Relaxed structures from a DFT study of V on Cu's site at the coherent twin boundary on (111) in Cu (Fm-3m)

They can include metastable forms and reference structures, such as a clean host or a free molecule. Learned potentials proposed many of the starting structures, and made any amorphous part.

A guest at one site (Cu191V, net moment 2.6 μB), relaxed in r2SCAN:
192
Lattice="7.5852 -4.3793 0 0 8.7586 0 0 0 33.0426" pbc="T T T"
Cu 5.057 -2.92 2.059
Cu 7.556 -2.919 2.059
Cu 3.807 -0.755 2.059
Cu 6.321 -0.73 2.059
V 2.528 1.46 2.058
Cu 5.086 1.46 2.059
Cu 6.321 3.649 2.059
Cu 1.25 3.674 2.059
Cu 3.807 3.674 2.059
Cu 0 5.839 2.059
Cu 2.528 5.839 2.059
Cu 1.25 8.004 2.059
Cu 5.066 -1.464 4.131
Cu 2.528 -1.449 4.124
Cu 6.329 0.723 4.131
Cu 0.009 2.914 4.124
Cu 5.047 2.914 4.124
Cu 7.576 2.916 4.131
Cu 1.266 5.119 4.131
Cu 3.791 5.119 4.131
Cu 6.313 5.103 4.131
Cu 1.248 0.721 4.154
Cu 3.809 0.721 4.154
Cu 2.528 2.938 4.154
Cu 3.793 -2.186 6.193
Cu 6.324 -2.192 6.193
Cu 2.528 0 6.203
Cu 5.067 -0.006 6.207
Cu 1.264 2.189 6.203
Cu 3.792 2.189 6.203
Cu 6.318 2.187 6.193
Cu 0.004 4.377 6.193
Cu 2.528 4.392 6.207
Cu 5.053 4.377 6.193
Cu 7.574 4.373 6.207
Cu 1.264 6.573 6.193
Cu 5.057 -2.92 8.264
Cu 1.263 -0.73 8.264
Cu 3.794 -0.73 8.264
Cu 6.326 -0.733 8.27
Cu 0 1.459 8.264
Cu 2.528 1.46 8.27
Cu 5.057 1.459 8.264
Cu 6.316 3.646 8.27
Cu 1.265 3.65 8.264
Cu 3.792 3.65 8.264
Cu 0 5.839 8.264
Cu 2.528 5.845 8.27
Cu 3.794 -2.188 10.334
Cu 6.322 -2.191 10.334
Cu 0 0 10.331
Cu 2.528 -0.001 10.332
Cu 5.057 0 10.331
Cu 1.263 2.19 10.332
Cu 3.794 2.19 10.332
Cu 6.32 2.188 10.334
Cu 0.002 4.379 10.334
Cu 2.528 4.38 10.331
Cu 5.055 4.379 10.334
Cu 1.263 6.571 10.334
Cu 2.528 -1.46 12.395
Cu 5.058 -1.459 12.394
Cu 1.264 0.73 12.393
Cu 3.793 0.73 12.393
Cu 6.321 0.729 12.394
Cu 0 2.919 12.395
Cu 2.528 2.92 12.393
Cu 5.057 2.919 12.395
Cu 7.584 2.92 12.394
Cu 1.265 5.11 12.394
Cu 3.791 5.11 12.394
Cu 6.321 5.108 12.394
Cu 5.057 -2.92 14.454
Cu 1.264 -0.73 14.455
Cu 3.793 -0.73 14.455
Cu 6.321 -0.73 14.458
Cu 0 1.46 14.455
Cu 2.528 1.46 14.456
Cu 5.057 1.46 14.455
Cu 1.264 3.649 14.455
Cu 3.792 3.649 14.455
Cu 6.321 3.649 14.458
Cu 0 5.839 14.454
Cu 2.528 5.839 14.458
Cu 3.793 -2.19 16.518
Cu 6.321 -2.19 16.518
Cu 0.001 0 16.518
Cu 2.528 -0.001 16.518
Cu 5.056 0 16.518
Cu 1.264 2.19 16.518
Cu 3.793 2.19 16.518
Cu 6.321 2.189 16.518
Cu 0.001 4.38 16.518
Cu 2.528 4.379 16.518
Cu 5.056 4.38 16.518
Cu 1.263 6.569 16.518
Cu 6.321 -3.65 18.58
Cu 2.528 -1.46 18.58
Cu 5.057 -1.46 18.58
Cu 1.264 0.73 18.58
Cu 3.793 0.73 18.58
Cu 6.321 0.729 18.58
Cu -0.001 2.92 18.58
Cu 2.528 2.919 18.58
Cu 5.057 2.92 18.58
Cu 1.265 5.109 18.58
Cu 3.792 5.109 18.58
Cu 0 7.299 18.58
Cu 5.057 -2.92 20.64
Cu 1.264 -0.73 20.641
Cu 3.793 -0.73 20.641
Cu 6.321 -0.73 20.644
Cu 0 1.46 20.641
Cu 2.528 1.46 20.641
Cu 5.057 1.46 20.641
Cu 1.264 3.649 20.641
Cu 3.792 3.649 20.641
Cu 6.321 3.65 20.644
Cu 0 5.839 20.64
Cu 2.528 5.839 20.644
Cu 3.794 -2.19 22.703
Cu 6.321 -2.191 22.703
Cu 0 0 22.704
Cu 2.528 0 22.702
Cu 5.056 0 22.704
Cu 1.264 2.19 22.702
Cu 3.793 2.19 22.702
Cu 6.321 2.189 22.703
Cu 0.001 4.38 22.703
Cu 2.528 4.379 22.704
Cu 5.056 4.38 22.703
Cu 1.263 6.569 22.703
Cu 2.528 -1.46 24.769
Cu 5.058 -1.459 24.771
Cu 1.265 0.731 24.769
Cu 3.791 0.731 24.769
Cu 6.321 0.729 24.771
Cu 0 2.92 24.769
Cu 2.528 2.918 24.769
Cu 5.057 2.92 24.769
Cu 7.584 2.92 24.771
Cu 1.265 5.11 24.771
Cu 3.792 5.11 24.771
Cu 6.321 5.108 24.771
Cu 3.793 -2.189 26.838
Cu 6.321 -2.19 26.838
Cu 0.002 0.001 26.836
Cu 2.528 -0.001 26.836
Cu 5.055 0.001 26.836
Cu 1.263 2.19 26.836
Cu 3.793 2.19 26.836
Cu 6.321 2.189 26.838
Cu 0 4.379 26.838
Cu 2.528 4.377 26.836
Cu 5.056 4.379 26.838
Cu 1.264 6.569 26.838
Cu 5.057 -2.92 28.901
Cu 1.265 -0.731 28.9
Cu 3.792 -0.731 28.9
Cu 6.316 -0.727 28.894
Cu 0 1.461 28.9
Cu 2.528 1.46 28.893
Cu 5.057 1.461 28.9
Cu 1.263 3.649 28.9
Cu 3.794 3.649 28.9
Cu 6.326 3.652 28.894
Cu 0 5.839 28.901
Cu 2.528 5.833 28.894
Cu 6.325 -3.647 30.966
Cu 5.053 -1.458 30.966
Cu 7.574 -1.454 30.952
Cu 1.265 0.73 30.956
Cu 3.792 0.73 30.956
Cu 6.317 0.732 30.966
Cu 2.528 2.919 30.956
Cu 5.068 2.926 30.952
Cu 1.264 5.105 30.966
Cu 3.793 5.105 30.966
Cu 0.004 7.301 30.966
Cu 2.528 7.286 30.952
Cu 6.313 -2.183 33.029
Cu 0.01 0.006 33.036
Cu 2.528 -0.019 33.005
Cu 5.047 0.006 33.036
Cu 7.575 0.004 33.029
Cu 1.248 2.199 33.005
Cu 3.809 2.199 33.005
Cu 6.329 2.196 33.029
Cu 2.528 4.368 33.036
Cu 5.066 4.383 33.029
Cu 1.266 6.559 33.029
Cu 3.791 6.559 33.029

A guest at one site (Cu191V, net moment 2.7 μB), relaxed in r2SCAN:
192
Lattice="7.5852 -4.3793 0 0 8.7586 0 0 0 33.0426" pbc="T T T"
Cu 1.265 -0.731 2.048
Cu 3.792 -0.731 2.048
Cu 6.316 -0.727 2.044
Cu -0.001 1.461 2.048
Cu 2.528 1.46 2.04
Cu 5.057 1.461 2.048
Cu 1.263 3.65 2.048
Cu 3.794 3.65 2.048
Cu 6.326 3.652 2.044
Cu 2.528 5.833 2.044
Cu 5.057 -2.92 2.052
Cu 0 5.839 2.052
Cu 6.326 -3.647 4.117
Cu 5.052 -1.457 4.117
Cu 7.574 -1.453 4.101
Cu 1.264 0.73 4.102
Cu 3.792 0.73 4.102
Cu 6.316 0.732 4.117
Cu 2.528 2.919 4.102
Cu 5.068 2.926 4.101
Cu 1.264 5.104 4.117
Cu 3.792 5.104 4.117
Cu 0.005 7.302 4.117
Cu 2.528 7.286 4.101
Cu 2.528 -0.018 6.15
Cu 1.248 2.199 6.15
Cu 3.808 2.199 6.15
Cu 6.311 -2.18 6.177
Cu 0.015 0.008 6.189
Cu 5.042 0.008 6.189
Cu 7.572 0.004 6.177
Cu 6.331 2.199 6.177
Cu 2.528 4.362 6.189
Cu 5.07 4.383 6.177
Cu 1.267 6.556 6.177
Cu 3.789 6.556 6.177
Cu 5.057 -2.92 8.255
Cu 7.555 -2.905 8.255
Cu 3.795 -0.763 8.255
Cu 6.309 -0.723 8.255
V 2.528 1.46 8.255
Cu 5.087 1.474 8.255
Cu 1.237 3.668 8.255
Cu 3.82 3.668 8.255
Cu 6.333 3.656 8.255
Cu 0 5.839 8.255
Cu 2.528 5.825 8.255
Cu 1.262 7.995 8.255
Cu 6.311 -2.18 10.333
Cu 0.015 0.008 10.321
Cu 5.042 0.008 10.321
Cu 7.572 0.004 10.333
Cu 6.331 2.199 10.333
Cu 2.528 4.362 10.321
Cu 5.07 4.383 10.333
Cu 1.267 6.556 10.333
Cu 3.789 6.556 10.333
Cu 2.528 -0.018 10.36
Cu 1.248 2.199 10.36
Cu 3.808 2.199 10.36
Cu 6.326 -3.647 12.393
Cu 5.052 -1.457 12.393
Cu 7.574 -1.453 12.41
Cu 1.264 0.73 12.408
Cu 3.792 0.73 12.408
Cu 6.316 0.732 12.393
Cu 2.528 2.919 12.408
Cu 5.068 2.926 12.41
Cu 1.264 5.104 12.393
Cu 3.792 5.104 12.393
Cu 0.005 7.302 12.393
Cu 2.528 7.286 12.41
Cu 5.057 -2.92 14.458
Cu 1.265 -0.731 14.462
Cu 3.792 -0.731 14.462
Cu 6.316 -0.727 14.466
Cu -0.001 1.461 14.462
Cu 2.528 1.46 14.47
Cu 5.057 1.461 14.462
Cu 1.263 3.65 14.462
Cu 3.794 3.65 14.462
Cu 6.326 3.652 14.466
Cu 0 5.839 14.458
Cu 2.528 5.833 14.466
Cu 3.793 -2.189 16.524
Cu 6.321 -2.19 16.524
Cu 0.002 0.001 16.526
Cu 2.528 -0.001 16.526
Cu 5.055 0.001 16.526
Cu 1.263 2.19 16.526
Cu 3.794 2.19 16.526
Cu 6.321 2.189 16.524
Cu 0 4.379 16.524
Cu 2.528 4.377 16.526
Cu 5.057 4.379 16.524
Cu 1.264 6.569 16.524
Cu 2.528 -1.46 18.588
Cu 5.058 -1.459 18.586
Cu 1.265 0.73 18.588
Cu 3.792 0.73 18.588
Cu 6.321 0.729 18.586
Cu 0 2.92 18.588
Cu 2.528 2.919 18.588
Cu 5.057 2.92 18.588
Cu 7.584 2.92 18.586
Cu 1.265 5.11 18.586
Cu 3.792 5.11 18.586
Cu 6.321 5.108 18.586
Cu 5.057 -2.92 20.647
Cu 1.264 -0.73 20.648
Cu 3.793 -0.73 20.648
Cu 0 1.459 20.648
Cu 5.057 1.459 20.648
Cu 1.265 3.65 20.648
Cu 3.792 3.65 20.648
Cu 0 5.839 20.647
Cu 6.32 -0.73 20.65
Cu 2.528 1.46 20.651
Cu 6.322 3.65 20.65
Cu 2.528 5.838 20.65
Cu 3.793 -2.19 22.709
Cu 6.32 -2.19 22.709
Cu 0.001 0 22.711
Cu 2.528 -0.001 22.71
Cu 5.056 0 22.711
Cu 1.264 2.19 22.71
Cu 3.793 2.19 22.71
Cu 6.322 2.189 22.709
Cu 0 4.38 22.709
Cu 2.528 4.379 22.711
Cu 5.057 4.38 22.709
Cu 1.263 6.569 22.709
Cu 6.321 -3.65 24.776
Cu 5.057 -1.46 24.776
Cu 7.584 -1.459 24.776
Cu 1.265 0.73 24.776
Cu 3.792 0.73 24.776
Cu 6.321 0.73 24.776
Cu 2.528 2.919 24.776
Cu 5.058 2.92 24.776
Cu 1.264 5.109 24.776
Cu 3.792 5.109 24.776
Cu 0 7.299 24.776
Cu 2.528 7.298 24.776
Cu 3.793 -2.19 26.844
Cu 6.32 -2.19 26.844
Cu 0.001 0 26.842
Cu 2.528 -0.001 26.843
Cu 5.056 0 26.842
Cu 1.264 2.19 26.843
Cu 3.793 2.19 26.843
Cu 6.322 2.189 26.844
Cu 0 4.38 26.844
Cu 2.528 4.379 26.842
Cu 5.057 4.38 26.844
Cu 1.263 6.569 26.844
Cu 5.057 -2.92 28.906
Cu 1.264 -0.73 28.905
Cu 3.793 -0.73 28.905
Cu 6.32 -0.73 28.902
Cu 0 1.459 28.905
Cu 2.528 1.46 28.902
Cu 5.057 1.459 28.905
Cu 1.265 3.65 28.905
Cu 3.792 3.65 28.905
Cu 6.322 3.65 28.902
Cu 0 5.839 28.906
Cu 2.528 5.838 28.902
Cu 2.528 -1.46 30.964
Cu 5.058 -1.459 30.967
Cu 1.265 0.73 30.965
Cu 3.792 0.73 30.965
Cu 6.321 0.729 30.967
Cu 0 2.92 30.964
Cu 2.528 2.919 30.965
Cu 5.057 2.92 30.964
Cu 7.584 2.92 30.967
Cu 1.265 5.11 30.967
Cu 3.792 5.11 30.967
Cu 6.321 5.108 30.967
Cu 3.793 -2.189 33.029
Cu 6.321 -2.19 33.029
Cu 0.002 0.001 33.027
Cu 2.528 -0.001 33.027
Cu 5.055 0.001 33.027
Cu 1.263 2.19 33.027
Cu 3.794 2.19 33.027
Cu 6.321 2.189 33.029
Cu 0 4.379 33.029
Cu 2.528 4.377 33.027
Cu 5.057 4.379 33.029
Cu 1.264 6.569 33.029

A guest at one site (Cu191V, net moment 2.6 μB), relaxed in r2SCAN:
192
Lattice="7.5852 -4.3793 0 0 8.7586 0 0 0 33.0426" pbc="T T T"
Cu 5.046 -2.913 2.038
Cu 1.264 -0.73 2.042
Cu 0 1.459 2.042
Cu 2.539 1.466 2.038
Cu 6.321 3.65 2.042
Cu 0 5.827 2.038
Cu 3.789 -0.728 2.052
Cu 6.321 -0.734 2.052
Cu 5.06 1.462 2.052
Cu 1.264 3.645 2.052
Cu 3.796 3.652 2.052
Cu 2.525 5.841 2.052
Cu 6.305 -3.64 4.092
Cu 2.519 -1.454 4.122
Cu 5.047 -1.456 4.115
Cu 1.28 0.739 4.092
Cu 3.801 0.736 4.115
Cu 6.323 0.72 4.115
Cu 0 2.908 4.122
Cu 2.538 2.923 4.115
Cu 5.066 2.925 4.122
Cu 1.263 5.099 4.115
Cu 3.785 5.116 4.115
Cu 0 7.281 4.092
Cu 3.792 -2.189 6.186
Cu 6.306 -2.165 6.186
V 0 0 6.191
Cu 2.557 0.001 6.186
Cu 5.057 0 6.185
Cu 1.279 2.214 6.186
Cu 3.793 2.19 6.186
Cu 6.307 2.164 6.186
Cu 0 4.379 6.186
Cu 2.528 4.379 6.185
Cu 5.028 4.38 6.186
Cu 1.278 6.544 6.186
Cu 5.066 -2.925 8.259
Cu 1.282 -0.74 8.286
Cu 3.8 -0.735 8.262
Cu 6.321 -0.721 8.262
Cu 0 1.48 8.286
Cu 2.519 1.455 8.259
Cu 5.049 1.456 8.262
Cu 3.785 3.645 8.262
Cu 6.303 3.639 8.286
Cu 1.264 3.658 8.262
Cu 0 5.849 8.259
Cu 2.536 5.835 8.262
Cu 3.791 -2.189 10.329
Cu 6.316 -2.185 10.342
Cu 0 0 10.337
Cu 2.534 0.002 10.342
Cu 5.057 0 10.331
Cu 1.269 2.194 10.342
Cu 3.794 2.19 10.329
Cu 6.32 2.184 10.342
Cu 0 4.378 10.329
Cu 2.528 4.379 10.331
Cu 5.051 4.381 10.342
Cu 1.265 6.563 10.342
Cu 6.321 -3.649 12.398
Cu 2.527 -1.459 12.398
Cu 5.053 -1.458 12.398
Cu 1.265 0.73 12.398
Cu 3.796 0.732 12.398
Cu 6.322 0.726 12.398
Cu 0 2.918 12.398
Cu 2.532 2.921 12.398
Cu 5.058 2.92 12.398
Cu 1.264 5.105 12.398
Cu 3.79 5.112 12.398
Cu 0 7.298 12.398
Cu 5.057 -2.92 14.459
Cu 1.264 -0.73 14.46
Cu 3.791 -0.729 14.46
Cu 6.321 -0.732 14.46
Cu 0 1.46 14.46
Cu 2.528 1.46 14.459
Cu 5.059 1.46 14.46
Cu 1.265 3.648 14.46
Cu 6.321 3.649 14.46
Cu 3.794 3.651 14.46
Cu 0 5.839 14.459
Cu 2.527 5.84 14.46
Cu 3.792 -2.19 16.522
Cu 6.321 -2.19 16.523
Cu 0 0 16.521
Cu 2.528 0 16.523
Cu 5.057 0 16.52
Cu 1.264 2.189 16.523
Cu 3.793 2.19 16.522
Cu 6.321 2.19 16.523
Cu 0 4.379 16.522
Cu 2.528 4.379 16.52
Cu 5.057 4.379 16.523
Cu 1.264 6.569 16.523
Cu 6.321 -3.65 18.584
Cu 2.528 -1.46 18.585
Cu 5.057 -1.459 18.584
Cu 1.264 0.73 18.584
Cu 3.793 0.729 18.584
Cu 6.32 0.73 18.584
Cu 0 2.919 18.585
Cu 2.528 2.92 18.584
Cu 5.057 2.92 18.585
Cu 1.265 5.109 18.584
Cu 3.792 5.109 18.584
Cu 0 7.299 18.584
Cu 5.057 -2.92 20.645
Cu 1.265 -0.73 20.647
Cu 3.793 -0.73 20.646
Cu 6.321 -0.73 20.646
Cu 0 1.46 20.647
Cu 2.528 1.459 20.645
Cu 5.057 1.459 20.646
Cu 1.264 3.65 20.646
Cu 3.792 3.649 20.646
Cu 6.321 3.649 20.647
Cu 0 5.84 20.645
Cu 2.529 5.839 20.646
Cu 3.793 -2.19 22.707
Cu 6.321 -2.189 22.707
Cu 0 0 22.708
Cu 2.529 0 22.707
Cu 5.057 0 22.708
Cu 1.265 2.19 22.707
Cu 3.792 2.189 22.707
Cu 6.321 2.189 22.707
Cu 0 4.38 22.707
Cu 2.528 4.379 22.708
Cu 5.056 4.379 22.707
Cu 1.264 6.569 22.707
Cu 6.32 -3.649 24.774
Cu 2.528 -1.46 24.774
Cu 5.057 -1.459 24.775
Cu 1.265 0.73 24.774
Cu 3.793 0.729 24.775
Cu 6.32 0.73 24.775
Cu 0 2.919 24.774
Cu 2.528 2.92 24.775
Cu 5.057 2.92 24.774
Cu 1.265 5.109 24.775
Cu 3.792 5.109 24.775
Cu 0 7.298 24.774
Cu 3.792 -2.189 26.84
Cu 6.321 -2.189 26.842
Cu 0 0 26.839
Cu 2.529 0 26.842
Cu 5.057 0 26.843
Cu 1.264 2.19 26.842
Cu 3.793 2.19 26.84
Cu 6.321 2.19 26.842
Cu 0 4.379 26.84
Cu 2.528 4.379 26.843
Cu 5.057 4.379 26.842
Cu 1.265 6.569 26.842
Cu 5.057 -2.919 28.901
Cu 1.263 -0.729 28.901
Cu 3.793 -0.731 28.903
Cu 6.322 -0.729 28.903
Cu 0 1.459 28.901
Cu 2.529 1.46 28.901
Cu 5.056 1.46 28.903
Cu 1.263 3.65 28.903
Cu 3.793 3.649 28.903
Cu 6.322 3.65 28.901
Cu 0 5.839 28.901
Cu 2.529 5.839 28.903
Cu 6.32 -3.649 30.964
Cu 2.526 -1.459 30.963
Cu 5.057 -1.46 30.965
Cu 1.265 0.73 30.964
Cu 3.792 0.73 30.965
Cu 6.321 0.73 30.965
Cu 0 2.917 30.963
Cu 2.528 2.919 30.965
Cu 5.059 2.921 30.963
Cu 1.264 5.11 30.965
Cu 3.793 5.109 30.965
Cu 0 7.298 30.964
Cu 3.788 -2.187 33.023
Cu 6.32 -2.19 33.028
Cu 0 0 33.022
Cu 2.529 0.001 33.028
Cu 5.057 0 33.03
Cu 1.265 2.19 33.028
Cu 3.797 2.192 33.023
Cu 6.322 2.189 33.028
Cu 0 4.374 33.023
Cu 2.528 4.379 33.03
Cu 5.056 4.38 33.028
Cu 1.264 6.568 33.028

A guest at one site (Cu191V, net moment 2.6 μB), relaxed in r2SCAN:
192
Lattice="7.5852 -4.3793 0 0 8.7586 0 0 0 33.0426" pbc="T T T"
Cu 7.569 -2.91 2.027
Cu 2.544 1.469 2.027
Cu 1.264 8.01 2.027
Cu 5.049 -2.913 2.051
Cu 3.783 -0.724 2.058
Cu 6.311 -0.726 2.051
Cu 5.065 1.466 2.051
Cu 1.264 3.638 2.058
Cu 3.802 3.653 2.051
Cu 6.331 3.655 2.058
Cu 0.002 5.829 2.051
Cu 2.527 5.829 2.051
Cu 5.056 -1.46 4.123
Cu 7.571 -1.435 4.123
V 1.264 0.73 4.123
Cu 3.821 0.73 4.123
Cu 6.321 0.73 4.123
Cu 2.543 2.944 4.123
Cu 5.057 2.92 4.123
Cu 7.571 2.894 4.123
Cu 1.264 5.109 4.123
Cu 3.793 5.109 4.123
Cu 6.292 5.109 4.123
Cu 2.543 7.274 4.123
Cu 3.802 -2.193 6.194
Cu 6.33 -2.195 6.188
Cu 2.544 -0.009 6.217
Cu 5.065 -0.006 6.194
Cu 1.264 2.208 6.217
Cu 3.783 2.184 6.188
Cu 6.311 2.186 6.194
Cu 0.001 4.39 6.194
Cu 2.527 4.39 6.194
Cu 5.049 4.373 6.194
Cu 7.569 4.37 6.217
Cu 1.264 6.58 6.188
Cu 5.06 -2.922 8.262
Cu 1.264 -0.729 8.271
Cu 3.803 -0.736 8.276
Cu 6.325 -0.731 8.262
Cu 0.001 1.459 8.271
Cu 2.528 1.459 8.271
Cu 5.054 1.457 8.262
Cu 3.789 3.648 8.262
Cu 6.31 3.643 8.276
Cu 1.264 3.662 8.276
Cu 0 5.843 8.262
Cu 2.529 5.843 8.262
Cu 6.32 -2.189 10.332
Cu 2.529 -0.001 10.335
Cu 5.06 0.001 10.336
Cu 7.583 0.002 10.336
Cu 1.264 2.191 10.335
Cu 3.794 2.19 10.332
Cu 6.32 2.186 10.336
Cu 2.531 4.381 10.336
Cu 5.054 4.38 10.336
Cu 7.584 4.379 10.335
Cu 1.264 6.567 10.332
Cu 3.793 6.566 10.336
Cu 6.321 -3.649 12.395
Cu 2.528 -1.46 12.395
Cu 5.056 -1.459 12.394
Cu 1.264 0.73 12.395
Cu 3.793 0.73 12.395
Cu 6.321 0.73 12.4
Cu 0 2.919 12.395
Cu 2.529 2.919 12.395
Cu 5.057 2.92 12.394
Cu 1.264 5.109 12.394
Cu 3.793 5.109 12.4
Cu 0 7.299 12.395
Cu 5.057 -2.919 14.458
Cu 1.264 -0.729 14.458
Cu 3.792 -0.73 14.458
Cu 6.32 -0.731 14.458
Cu 0 1.46 14.458
Cu 2.528 1.46 14.458
Cu 5.056 1.461 14.458
Cu 1.264 3.649 14.458
Cu 3.793 3.649 14.458
Cu 6.321 3.65 14.458
Cu 0.001 5.839 14.458
Cu 2.527 5.839 14.458
Cu 3.792 -2.19 16.52
Cu 6.322 -2.19 16.521
Cu 0 0 16.52
Cu 2.529 0 16.52
Cu 5.057 0.001 16.52
Cu 1.264 2.19 16.52
Cu 3.792 2.189 16.521
Cu 6.321 2.189 16.52
Cu -0.001 4.379 16.52
Cu 2.529 4.379 16.52
Cu 5.057 4.38 16.52
Cu 1.264 6.57 16.521
Cu 6.321 -3.65 18.582
Cu 2.528 -1.46 18.582
Cu 5.057 -1.46 18.58
Cu 1.264 0.73 18.582
Cu 3.792 0.73 18.582
Cu 6.321 0.73 18.583
Cu 0 2.919 18.582
Cu 2.528 2.919 18.582
Cu 5.057 2.92 18.58
Cu 1.264 5.109 18.58
Cu 3.793 5.109 18.583
Cu 0 7.299 18.582
Cu 5.057 -2.919 20.644
Cu 1.264 -0.73 20.644
Cu 3.793 -0.73 20.644
Cu 6.321 -0.73 20.644
Cu 0 1.46 20.644
Cu 2.528 1.46 20.644
Cu 5.057 1.46 20.644
Cu 3.793 3.649 20.644
Cu 6.32 3.649 20.644
Cu 1.264 3.65 20.644
Cu 0 5.839 20.644
Cu 2.528 5.839 20.644
Cu 3.792 -2.19 22.705
Cu 6.322 -2.19 22.706
Cu 2.529 0 22.704
Cu 5.057 0.001 22.705
Cu 1.264 2.191 22.704
Cu 3.792 2.189 22.706
Cu 6.321 2.189 22.705
Cu -0.001 4.379 22.705
Cu 2.529 4.379 22.705
Cu 5.057 4.38 22.705
Cu 7.584 4.379 22.704
Cu 1.264 6.57 22.706
Cu 6.321 -3.65 24.773
Cu 2.529 -1.46 24.773
Cu 5.056 -1.46 24.771
Cu 1.264 0.73 24.769
Cu 3.793 0.729 24.773
Cu 6.321 0.73 24.774
Cu 0 2.92 24.773
Cu 2.528 2.92 24.773
Cu 5.057 2.92 24.771
Cu 1.264 5.109 24.771
Cu 3.793 5.109 24.774
Cu -0.001 7.299 24.773
Cu 3.793 -2.189 26.84
Cu 6.321 -2.19 26.838
Cu 0.001 0.001 26.838
Cu 2.527 0.001 26.838
Cu 5.057 -0.001 26.84
Cu 1.264 2.188 26.838
Cu 3.793 2.19 26.838
Cu 6.32 2.19 26.84
Cu 0.001 4.38 26.84
Cu 2.528 4.38 26.84
Cu 5.057 4.378 26.84
Cu 1.264 6.569 26.838
Cu 5.057 -2.92 28.901
Cu 7.584 -2.919 28.9
Cu 3.79 -0.729 28.899
Cu 6.321 -0.73 28.901
Cu 2.529 1.46 28.9
Cu 5.056 1.46 28.901
Cu 1.264 3.647 28.899
Cu 3.792 3.649 28.901
Cu 6.323 3.651 28.899
Cu 0 5.84 28.901
Cu 2.528 5.84 28.901
Cu 1.264 8.028 28.9
Cu 6.321 -3.648 30.964
Cu 5.052 -1.457 30.959
Cu 7.584 -1.46 30.964
Cu 1.264 0.73 30.957
Cu 3.793 0.731 30.964
Cu 6.321 0.73 30.965
Cu 2.529 2.919 30.964
Cu 5.062 2.922 30.959
Cu 1.264 5.103 30.959
Cu 3.793 5.109 30.965
Cu 0.001 7.298 30.964
Cu 2.528 7.298 30.964
Cu 3.789 -2.188 33.03
Cu 6.31 -2.183 33.016
Cu 0 0 33.02
Cu 2.528 0 33.02
Cu 5.053 0.002 33.03
Cu 1.264 2.189 33.02
Cu 3.803 2.196 33.016
Cu 6.325 2.192 33.03
Cu 0 4.375 33.03
Cu 2.529 4.375 33.03
Cu 5.06 4.382 33.03
Cu 1.264 6.556 33.016
